Relaxed structures from a DFT study of these cases:
- the Σ5 (310)[001] symmetric tilt grain boundary in bcc Mo; pulled along its normal at 0 K with the lateral lattice held, 26-site bicrystal 3.2 Å across at its narrowest with boundaries 13 Å apart
- a perfect crystal of bcc Mo; pulled normal to (310) at 0 K with the lateral lattice held and no shear, in its smallest cell

They can include metastable forms, forms that only their symmetry keeps from distorting, and reference structures, such as a clean host or a free molecule. Many lattices were held, and may come from another functional. Learned potentials proposed many of the starting structures, and made any amorphous part.

A periodic cell (26 Mo atoms), relaxed in r2SCAN with the lattice held, which leaves a tensile stress of 0.1 GPa along z:
26
Lattice="3.1552 0 0 1.5776 4.9888 0 0 0 26.4283" pbc="T T T"
Mo 1.571 4.453 0.01
Mo 1.155 1.498 1.201
Mo 2.835 3.499 2.122
Mo 2.818 0.484 3.125
Mo 1.25 2.497 4.128
Mo 2.825 4.484 5.115
Mo 2.825 1.489 6.11
Mo 1.248 3.491 7.118
Mo 1.247 0.495 8.114
Mo 2.827 2.483 9.1
Mo 4.395 4.495 10.105
Mo 1.254 1.478 11.103
Mo 2.726 3.479 12.029
Mo 3.16 0.535 13.225
Mo 3.575 3.49 14.416
Mo 1.895 1.489 15.337
Mo 1.913 4.504 16.339
Mo 3.481 2.491 17.342
Mo 1.906 0.504 18.329
Mo 1.906 3.499 19.324
Mo 3.482 1.497 20.332
Mo 3.483 4.493 21.328
Mo 1.903 2.505 22.314
Mo 0.335 0.493 23.319
Mo 3.476 3.51 24.318
Mo 2.005 1.509 25.243

A periodic cell (26 Mo atoms), relaxed in r2SCAN with the lattice held, which leaves a tensile stress of 11.4 GPa along z:
26
Lattice="3.1552 0 0 1.5776 4.9888 0 0 0 27.2212" pbc="T T T"
Mo 1.568 4.473 0.012
Mo 1.152 1.512 1.243
Mo 2.819 3.517 2.214
Mo 2.814 0.499 3.23
Mo 1.24 2.502 4.263
Mo 2.817 4.486 5.276
Mo 2.818 1.485 6.295
Mo 1.241 3.482 7.332
Mo 1.24 0.48 8.351
Mo 2.819 2.464 9.364
Mo 4.393 4.468 10.399
Mo 1.241 1.448 11.41
Mo 2.724 3.455 12.387
Mo 3.16 0.506 13.623
Mo 3.574 3.467 14.854
Mo 1.908 1.462 15.824
Mo 1.912 4.479 16.841
Mo 3.486 2.476 17.873
Mo 1.909 0.492 18.887
Mo 1.908 3.493 19.906
Mo 3.485 1.496 20.943
Mo 3.486 4.498 21.962
Mo 1.907 2.514 22.975
Mo 0.333 0.51 24.01
Mo 3.485 3.53 25.022
Mo 2.002 1.524 25.998

A periodic cell (26 Mo atoms), relaxed in r2SCAN with the lattice held, which leaves a tensile stress of 20.5 GPa along z:
26
Lattice="3.1552 0 0 1.5776 4.9888 0 0 0 28.014" pbc="T T T"
Mo 1.574 4.515 0.009
Mo 1.15 1.543 1.282
Mo 2.81 3.552 2.304
Mo 2.818 0.528 3.336
Mo 1.24 2.521 4.398
Mo 2.817 4.502 5.439
Mo 2.82 1.495 6.479
Mo 1.242 3.487 7.543
Mo 1.241 0.479 8.583
Mo 2.82 2.46 9.622
Mo 4.397 4.455 10.686
Mo 1.235 1.428 11.715
Mo 2.725 3.44 12.741
Mo 3.158 0.475 14.016
Mo 3.581 3.447 15.289
Mo 1.922 1.438 16.311
Mo 1.914 4.462 17.343
Mo 3.492 2.468 18.405
Mo 1.915 0.487 19.445
Mo 1.912 3.495 20.486
Mo 3.49 1.503 21.55
Mo 3.491 4.511 22.59
Mo 1.913 2.53 23.63
Mo 0.336 0.535 24.693
Mo 3.498 3.561 25.723
Mo 2.007 1.55 26.747

A periodic cell (26 Mo atoms), relaxed in r2SCAN with the lattice held, which leaves a tensile stress of 27.2 GPa along z:
26
Lattice="3.1552 0 0 1.5776 4.9888 0 0 0 28.8069" pbc="T T T"
Mo 1.58 4.561 0.008
Mo 1.145 1.571 1.322
Mo 2.807 3.586 2.4
Mo 2.826 0.551 3.449
Mo 1.246 2.537 4.537
Mo 2.822 4.513 5.605
Mo 2.825 1.499 6.665
Mo 1.248 3.486 7.751
Mo 1.246 0.472 8.812
Mo 2.825 2.448 9.878
Mo 4.405 4.434 10.967
Mo 1.232 1.398 12.015
Mo 2.719 3.414 13.094
Mo 3.16 0.428 14.411
Mo 3.592 3.418 15.726
Mo 1.931 1.404 16.802
Mo 1.912 4.439 17.852
Mo 3.493 2.453 18.94
Mo 1.917 0.477 20.007
Mo 1.913 3.49 21.068
Mo 3.491 1.503 22.154
Mo 3.493 4.517 23.214
Mo 1.915 2.541 24.281
Mo 0.334 0.555 25.37
Mo 3.508 3.592 26.418
Mo 2.022 1.574 27.498

A periodic cell (26 Mo atoms), relaxed in r2SCAN with the lattice held, which leaves a tensile stress of 32.2 GPa along z:
26
Lattice="3.1552 0 0 1.5776 4.9888 0 0 0 29.5997" pbc="T T T"
Mo 1.583 4.613 0.009
Mo 1.129 1.591 1.367
Mo 2.811 3.619 2.507
Mo 2.839 0.572 3.568
Mo 1.259 2.551 4.68
Mo 2.834 4.523 5.774
Mo 2.838 1.503 6.852
Mo 1.26 3.485 7.955
Mo 1.257 0.465 9.034
Mo 2.838 2.437 10.127
Mo 4.418 4.417 11.239
Mo 1.234 1.37 12.301
Mo 2.702 3.396 13.438
Mo 3.156 0.376 14.814
Mo 3.613 3.397 16.165
Mo 1.93 1.368 17.307
Mo 1.901 4.416 18.367
Mo 3.481 2.437 19.48
Mo 1.907 0.465 20.573
Mo 1.903 3.485 21.651
Mo 3.482 1.503 22.755
Mo 3.484 4.523 23.834
Mo 1.903 2.552 24.927
Mo 0.322 0.572 26.04
Mo 3.507 3.619 27.101
Mo 2.038 1.593 28.239

A periodic cell (26 Mo atoms), relaxed in r2SCAN with the lattice held, which leaves a tensile stress of 34.1 GPa along z:
26
Lattice="3.1552 0 0 1.5776 4.9888 0 0 0 29.9962" pbc="T T T"
Mo 1.125 1.597 1.4
Mo 2.82 3.625 2.566
Mo 2.854 0.574 3.633
Mo 1.274 2.551 4.754
Mo 2.848 4.521 5.86
Mo 2.851 1.498 6.947
Mo 1.273 3.477 8.059
Mo 1.269 0.455 9.145
Mo 2.852 2.424 10.249
Mo 4.43 4.403 11.376
Mo 1.239 1.347 12.437
Mo 2.69 3.393 13.617
Mo 3.17 0.352 14.984
Mo 3.621 3.395 16.403
Mo 1.927 1.369 17.565
Mo 1.893 4.419 18.634
Mo 3.473 2.442 19.753
Mo 1.899 0.472 20.86
Mo 1.896 3.494 21.947
Mo 3.474 1.515 23.058
Mo 3.477 4.537 24.144
Mo 1.894 2.567 25.25
Mo 0.315 0.588 26.373
Mo 3.506 3.642 27.437
Mo 2.053 1.601 28.613
Mo 1.579 4.64 29.99

A periodic cell (26 Mo atoms), relaxed in r2SCAN with the lattice held, which leaves a tensile stress of 34.8 GPa along z:
26
Lattice="3.1552 0 0 1.5776 4.9888 0 0 0 30.1944" pbc="T T T"
Mo 1.114 1.596 1.421
Mo 2.822 3.626 2.598
Mo 2.859 0.573 3.667
Mo 1.278 2.549 4.793
Mo 2.852 4.518 5.905
Mo 2.855 1.494 6.995
Mo 1.277 3.471 8.111
Mo 1.273 0.448 9.201
Mo 2.858 2.415 10.311
Mo 4.435 4.394 11.443
Mo 1.24 1.334 12.505
Mo 2.679 3.389 13.707
Mo 3.176 0.341 15.071
Mo 3.629 3.396 16.521
Mo 1.925 1.368 17.695
Mo 1.888 4.421 18.764
Mo 3.468 2.444 19.889
Mo 1.894 0.476 21.001
Mo 1.891 3.499 22.092
Mo 3.47 1.521 23.207
Mo 3.474 4.544 24.296
Mo 1.89 2.576 25.407
Mo 0.313 0.597 26.538
Mo 3.506 3.657 27.6
Mo 2.067 1.602 28.801
Mo 1.575 4.652 30.161

A periodic cell (26 Mo atoms), relaxed in PBEsol with the lattice held, which leaves a compressive stress of 0.2 GPa along z:
26
Lattice="3.1319 0 0 1.5659 4.9519 0 0 0 26.233" pbc="T T T"
Mo 1.555 4.391 0
Mo 1.157 1.483 1.184
Mo 2.82 3.473 2.102
Mo 2.804 0.479 3.094
Mo 1.245 2.475 4.087
Mo 2.81 4.448 5.068
Mo 2.809 1.474 6.055
Mo 1.244 3.462 7.054
Mo 1.244 0.489 8.043
Mo 2.812 2.462 9.023
Mo 4.368 4.457 10.018
Mo 1.251 1.462 11.006
Mo 2.716 3.454 11.928
Mo 3.131 0.557 13.117
Mo 3.527 3.467 14.301
Mo 1.865 1.476 15.217
Mo 1.881 4.469 16.211
Mo 3.439 2.473 17.203
Mo 1.874 0.501 18.183
Mo 1.875 3.474 19.172
Mo 3.44 1.486 20.171
Mo 3.44 4.459 21.16
Mo 1.872 2.486 22.14
Mo 0.316 0.49 23.134
Mo 3.434 3.485 24.123
Mo 1.968 1.493 25.044

A periodic cell (26 Mo atoms), relaxed in PBEsol with the lattice held, which leaves a tensile stress of 11.4 GPa along z:
26
Lattice="3.1319 0 0 1.5659 4.9519 0 0 0 27.02" pbc="T T T"
Mo 1.547 4.416 -0.001
Mo 1.149 1.503 1.222
Mo 2.799 3.498 2.188
Mo 2.795 0.504 3.196
Mo 1.233 2.491 4.218
Mo 2.799 4.461 5.225
Mo 2.799 1.482 6.237
Mo 1.233 3.465 7.264
Mo 1.233 0.485 8.278
Mo 2.8 2.454 9.284
Mo 4.361 4.442 10.307
Mo 1.232 1.445 11.312
Mo 2.711 3.442 12.281
Mo 3.121 0.537 13.509
Mo 3.518 3.45 14.732
Mo 1.868 1.454 15.698
Mo 1.872 4.449 16.706
Mo 3.435 2.461 17.728
Mo 1.869 0.492 18.735
Mo 1.869 3.471 19.747
Mo 3.435 1.488 20.774
Mo 3.435 4.468 21.787
Mo 1.868 2.498 22.793
Mo 0.306 0.511 23.816
Mo 3.436 3.507 24.822
Mo 1.956 1.51 25.79

A periodic cell (26 Mo atoms), relaxed in PBEsol with the lattice held, which leaves a tensile stress of 20.6 GPa along z:
26
Lattice="3.1319 0 0 1.5659 4.9519 0 0 0 27.807" pbc="T T T"
Mo 1.546 4.444 -0.001
Mo 1.146 1.523 1.265
Mo 2.785 3.521 2.278
Mo 2.792 0.522 3.304
Mo 1.226 2.501 4.355
Mo 2.792 4.467 5.387
Mo 2.793 1.482 6.422
Mo 1.226 3.46 7.476
Mo 1.227 0.476 8.511
Mo 2.792 2.442 9.544
Mo 4.358 4.421 10.594
Mo 1.218 1.421 11.618
Mo 2.708 3.421 12.635
Mo 3.119 0.508 13.903
Mo 3.519 3.43 15.168
Mo 1.88 1.432 16.181
Mo 1.873 4.43 17.208
Mo 3.439 2.452 18.258
Mo 1.873 0.485 19.291
Mo 1.872 3.47 20.326
Mo 3.438 1.492 21.379
Mo 3.438 4.477 22.415
Mo 1.872 2.511 23.447
Mo 0.307 0.531 24.498
Mo 3.447 3.532 25.522
Mo 1.957 1.531 26.539

A periodic cell (26 Mo atoms), relaxed in PBEsol with the lattice held, which leaves a tensile stress of 27.6 GPa along z:
26
Lattice="3.1319 0 0 1.5659 4.9519 0 0 0 28.594" pbc="T T T"
Mo 1.137 1.544 1.3
Mo 2.77 3.547 2.365
Mo 2.788 0.54 3.412
Mo 1.22 2.51 4.488
Mo 2.785 4.473 5.546
Mo 2.787 1.483 6.603
Mo 1.22 3.457 7.679
Mo 1.221 0.467 8.734
Mo 2.786 2.429 9.794
Mo 4.353 4.401 10.87
Mo 1.204 1.392 11.916
Mo 2.698 3.398 12.983
Mo 3.112 0.465 14.288
Mo 3.526 3.399 15.597
Mo 1.891 1.396 16.663
Mo 1.873 4.403 17.709
Mo 3.441 2.433 18.785
Mo 1.876 0.471 19.845
Mo 1.874 3.461 20.901
Mo 3.44 1.487 21.976
Mo 3.44 4.477 23.032
Mo 1.874 2.515 24.092
Mo 0.306 0.544 25.167
Mo 3.456 3.552 26.214
Mo 1.961 1.547 27.279
Mo 1.55 4.479 28.587

A periodic cell (26 Mo atoms), relaxed in PBEsol with the lattice held, which leaves a tensile stress of 32.8 GPa along z:
26
Lattice="3.1319 0 0 1.5659 4.9519 0 0 0 29.381" pbc="T T T"
Mo 1.126 1.573 1.342
Mo 2.766 3.582 2.46
Mo 2.793 0.566 3.528
Mo 1.225 2.529 4.624
Mo 2.789 4.487 5.71
Mo 2.791 1.491 6.787
Mo 1.225 3.458 7.878
Mo 1.225 0.462 8.954
Mo 2.792 2.42 10.043
Mo 4.36 4.385 11.138
Mo 1.202 1.368 12.205
Mo 2.689 3.38 13.325
Mo 3.115 0.42 14.68
Mo 3.544 3.38 16.03
Mo 1.903 1.369 17.151
Mo 1.877 4.386 18.217
Mo 3.446 2.422 19.314
Mo 1.881 0.464 20.4
Mo 1.88 3.46 21.477
Mo 3.446 1.493 22.569
Mo 3.446 4.489 23.645
Mo 1.88 2.531 24.732
Mo 0.31 0.566 25.829
Mo 3.47 3.584 26.895
Mo 1.982 1.569 28.019
Mo 1.552 4.532 29.362

A periodic cell (26 Mo atoms), relaxed in PBEsol with the lattice held, which leaves a tensile stress of 34.7 GPa along z:
26
Lattice="3.1319 0 0 1.5659 4.9519 0 0 0 29.7745" pbc="T T T"
Mo 1.124 1.582 1.374
Mo 2.768 3.593 2.517
Mo 2.799 0.573 3.594
Mo 1.23 2.534 4.697
Mo 2.794 4.491 5.797
Mo 2.796 1.493 6.884
Mo 1.23 3.457 7.982
Mo 1.23 0.458 9.068
Mo 2.798 2.415 10.17
Mo 4.366 4.377 11.273
Mo 1.203 1.355 12.351
Mo 2.678 3.372 13.495
Mo 3.119 0.397 14.917
Mo 3.555 3.382 16.252
Mo 1.909 1.36 17.407
Mo 1.878 4.383 18.478
Mo 3.447 2.422 19.588
Mo 1.885 0.466 20.686
Mo 1.882 3.465 21.771
Mo 3.448 1.501 22.874
Mo 3.449 4.5 23.958
Mo 1.88 2.544 25.057
Mo 0.311 0.583 26.166
Mo 3.476 3.607 27.239
Mo 1.999 1.58 28.394
Mo 1.548 4.561 29.753

A periodic cell (26 Mo atoms), relaxed in PBEsol with the lattice held, which leaves a tensile stress of 35.4 GPa along z:
26
Lattice="3.1319 0 0 1.5659 4.9519 0 0 0 29.9713" pbc="T T T"
Mo 1.116 1.593 1.396
Mo 2.771 3.605 2.545
Mo 2.804 0.583 3.628
Mo 1.234 2.542 4.734
Mo 2.798 4.499 5.841
Mo 2.8 1.499 6.933
Mo 1.233 3.461 8.034
Mo 1.233 0.46 9.125
Mo 2.801 2.417 10.233
Mo 4.37 4.377 11.341
Mo 1.203 1.353 12.422
Mo 2.671 3.374 13.579
Mo 3.116 0.387 15.014
Mo 3.564 3.381 16.365
Mo 1.911 1.355 17.535
Mo 1.878 4.382 18.609
Mo 3.448 2.421 19.724
Mo 1.885 0.467 20.828
Mo 1.884 3.467 21.916
Mo 3.45 1.506 23.025
Mo 3.451 4.505 24.112
Mo 1.881 2.552 25.217
Mo 0.313 0.591 26.332
Mo 3.48 3.618 27.406
Mo 2.006 1.585 28.581
Mo 1.547 4.579 29.917

A periodic cell (26 Mo atoms), relaxed in RPBE with the lattice held, which leaves a compressive stress of 0.4 GPa along z:
26
Lattice="3.1772 0 0 1.5886 5.0237 0 0 0 26.6131" pbc="T T T"
Mo 1.577 4.464 0.006
Mo 1.173 1.498 1.208
Mo 2.86 3.518 2.138
Mo 2.841 0.484 3.145
Mo 1.264 2.51 4.153
Mo 2.85 4.511 5.147
Mo 2.849 1.495 6.148
Mo 1.262 3.512 7.162
Mo 1.262 0.496 8.164
Mo 2.853 2.498 9.157
Mo 4.43 4.524 10.167
Mo 1.269 1.488 11.17
Mo 2.756 3.508 12.103
Mo 3.177 0.554 13.312
Mo 3.581 3.519 14.516
Mo 1.895 1.499 15.445
Mo 1.913 4.534 16.452
Mo 3.491 2.508 17.46
Mo 1.906 0.507 18.454
Mo 1.907 3.524 19.455
Mo 3.494 1.507 20.469
Mo 3.495 4.524 21.47
Mo 1.903 2.523 22.463
Mo 0.327 0.497 23.474
Mo 3.488 3.534 24.475
Mo 2.004 1.513 25.411

A periodic cell (26 Mo atoms), relaxed in RPBE with the lattice held, which leaves a tensile stress of 10.0 GPa along z:
26
Lattice="3.1772 0 0 1.5886 5.0237 0 0 0 27.4115" pbc="T T T"
Mo 1.577 4.486 0.004
Mo 1.169 1.516 1.248
Mo 2.844 3.541 2.228
Mo 2.838 0.505 3.249
Mo 1.255 2.521 4.287
Mo 2.842 4.52 5.308
Mo 2.843 1.498 6.333
Mo 1.254 3.509 7.376
Mo 1.254 0.487 8.401
Mo 2.845 2.485 9.421
Mo 4.427 4.502 10.461
Mo 1.254 1.464 11.478
Mo 2.752 3.491 12.463
Mo 3.176 0.53 13.71
Mo 3.585 3.5 14.953
Mo 1.909 1.475 15.934
Mo 1.915 4.511 16.954
Mo 3.498 2.495 17.992
Mo 1.912 0.496 19.013
Mo 1.911 3.518 20.039
Mo 3.499 1.507 21.081
Mo 3.5 4.53 22.107
Mo 1.909 2.531 23.127
Mo 0.327 0.514 24.167
Mo 3.499 3.552 25.183
Mo 2.002 1.526 26.169

A periodic cell (26 Mo atoms), relaxed in RPBE with the lattice held, which leaves a tensile stress of 18.2 GPa along z:
26
Lattice="3.1772 0 0 1.5886 5.0237 0 0 0 28.2099" pbc="T T T"
Mo 1.168 1.531 1.284
Mo 2.835 3.559 2.314
Mo 2.841 0.517 3.352
Mo 1.253 2.526 4.418
Mo 2.841 4.521 5.467
Mo 2.842 1.494 6.514
Mo 1.254 3.5 7.583
Mo 1.253 0.472 8.632
Mo 2.842 2.467 9.678
Mo 4.428 4.477 10.746
Mo 1.246 1.434 11.782
Mo 2.754 3.464 12.815
Mo 3.176 0.491 14.102
Mo 3.59 3.471 15.388
Mo 1.923 1.442 16.419
Mo 1.918 4.484 17.457
Mo 3.505 2.476 18.524
Mo 1.918 0.481 19.571
Mo 1.916 3.508 20.619
Mo 3.505 1.502 21.688
Mo 3.506 4.53 22.736
Mo 1.916 2.535 23.783
Mo 0.33 0.526 24.851
Mo 3.513 3.569 25.886
Mo 2.006 1.538 26.92
Mo 1.581 4.511 28.207

A periodic cell (26 Mo atoms), relaxed in RPBE with the lattice held, which leaves a tensile stress of 24.4 GPa along z:
26
Lattice="3.1772 0 0 1.5886 5.0237 0 0 0 29.0083" pbc="T T T"
Mo 1.585 4.558 0
Mo 1.154 1.558 1.328
Mo 2.823 3.594 2.414
Mo 2.839 0.542 3.468
Mo 1.25 2.542 4.562
Mo 2.836 4.533 5.637
Mo 2.839 1.499 6.705
Mo 1.25 3.501 7.795
Mo 1.248 0.466 8.863
Mo 2.838 2.457 9.939
Mo 4.427 4.458 11.031
Mo 1.233 1.405 12.087
Mo 2.739 3.441 13.173
Mo 3.167 0.444 14.506
Mo 3.6 3.444 15.83
Mo 1.932 1.407 16.918
Mo 1.915 4.459 17.973
Mo 3.505 2.459 19.066
Mo 1.919 0.468 20.142
Mo 1.917 3.502 21.21
Mo 3.505 1.501 22.301
Mo 3.506 4.535 23.368
Mo 1.917 2.545 24.444
Mo 0.327 0.544 25.537
Mo 3.521 3.597 26.592
Mo 2.015 1.56 27.679

A periodic cell (26 Mo atoms), relaxed in RPBE with the lattice held, which leaves a tensile stress of 28.8 GPa along z:
26
Lattice="3.1772 0 0 1.5886 5.0237 0 0 0 29.8067" pbc="T T T"
Mo 1.589 4.617 -0.001
Mo 1.129 1.583 1.366
Mo 2.817 3.637 2.519
Mo 2.844 0.572 3.586
Mo 1.254 2.566 4.702
Mo 2.839 4.553 5.805
Mo 2.842 1.514 6.891
Mo 1.253 3.51 8
Mo 1.252 0.47 9.085
Mo 2.843 2.456 10.189
Mo 4.433 4.452 11.305
Mo 1.228 1.386 12.372
Mo 2.72 3.437 13.523
Mo 3.166 0.399 14.89
Mo 3.62 3.431 16.273
Mo 1.934 1.381 17.422
Mo 1.909 4.445 18.491
Mo 3.497 2.45 19.606
Mo 1.913 0.464 20.708
Mo 1.909 3.503 21.795
Mo 3.498 1.506 22.902
Mo 3.5 4.545 23.989
Mo 1.908 2.559 25.092
Mo 0.319 0.563 26.207
Mo 3.522 3.628 27.276
Mo 2.034 1.58 28.423

A periodic cell (26 Mo atoms), relaxed in RPBE with the lattice held, which leaves a tensile stress of 30.3 GPa along z:
26
Lattice="3.1772 0 0 1.5886 5.0237 0 0 0 30.2059" pbc="T T T"
Mo 1.59 4.64 0.064
Mo 1.121 1.579 1.39
Mo 2.819 3.649 2.585
Mo 2.847 0.576 3.652
Mo 1.258 2.57 4.782
Mo 2.841 4.554 5.894
Mo 2.845 1.513 6.987
Mo 1.256 3.507 8.104
Mo 1.255 0.464 9.196
Mo 2.848 2.449 10.313
Mo 4.439 4.442 11.438
Mo 1.23 1.371 12.51
Mo 2.693 3.432 13.691
Mo 3.169 0.375 15.126
Mo 3.636 3.434 16.497
Mo 1.934 1.371 17.684
Mo 1.905 4.441 18.753
Mo 3.494 2.448 19.88
Mo 1.91 0.462 20.994
Mo 1.906 3.503 22.088
Mo 3.496 1.509 23.202
Mo 3.496 4.551 24.295
Mo 1.904 2.566 25.414
Mo 0.312 0.573 26.534
Mo 3.522 3.641 27.611
Mo 2.06 1.587 28.783

A periodic cell (1 Mo atom), relaxed in r2SCAN with the lattice held, which leaves a tensile stress of 0.1 GPa along z:
1
Lattice="1.5776 -1.9955 -0.9978 1.5776 1.9955 0.9978 -1.5776 -0.9978 1.9955" pbc="T T T"
Mo 0 0 0

A periodic cell (1 Mo atom), relaxed in r2SCAN with the lattice held, which leaves a tensile stress of 12.8 GPa along z:
1
Lattice="1.5776 -1.9955 -1.0277 1.5776 1.9955 1.0277 -1.5776 -0.9978 2.0554" pbc="T T T"
Mo 0 0 0

A periodic cell (1 Mo atom), relaxed in r2SCAN with the lattice held, which leaves a tensile stress of 22.8 GPa along z:
1
Lattice="1.5776 -1.9955 -1.0576 1.5776 1.9955 1.0576 -1.5776 -0.9978 2.1152" pbc="T T T"
Mo 0 0 0

A periodic cell (1 Mo atom), relaxed in r2SCAN with the lattice held, which leaves a tensile stress of 30.8 GPa along z:
1
Lattice="1.5776 -1.9955 -1.0876 1.5776 1.9955 1.0876 -1.5776 -0.9978 2.1751" pbc="T T T"
Mo 0 0 0

A periodic cell (1 Mo atom), relaxed in r2SCAN with the lattice held, which leaves a tensile stress of 36.6 GPa along z:
1
Lattice="1.5776 -1.9955 -1.1175 1.5776 1.9955 1.1175 -1.5776 -0.9978 2.235" pbc="T T T"
Mo 0 0 0

A periodic cell (1 Mo atom), relaxed in r2SCAN with the lattice held, which leaves a tensile stress of 40.1 GPa along z:
1
Lattice="1.5776 -1.9955 -1.1474 1.5776 1.9955 1.1474 -1.5776 -0.9978 2.2948" pbc="T T T"
Mo 0 0 0

A periodic cell (1 Mo atom), relaxed in r2SCAN with the lattice held, which leaves a tensile stress of 41.3 GPa along z:
1
Lattice="1.5776 -1.9955 -1.1774 1.5776 1.9955 1.1774 -1.5776 -0.9978 2.3547" pbc="T T T"
Mo 0 0 0
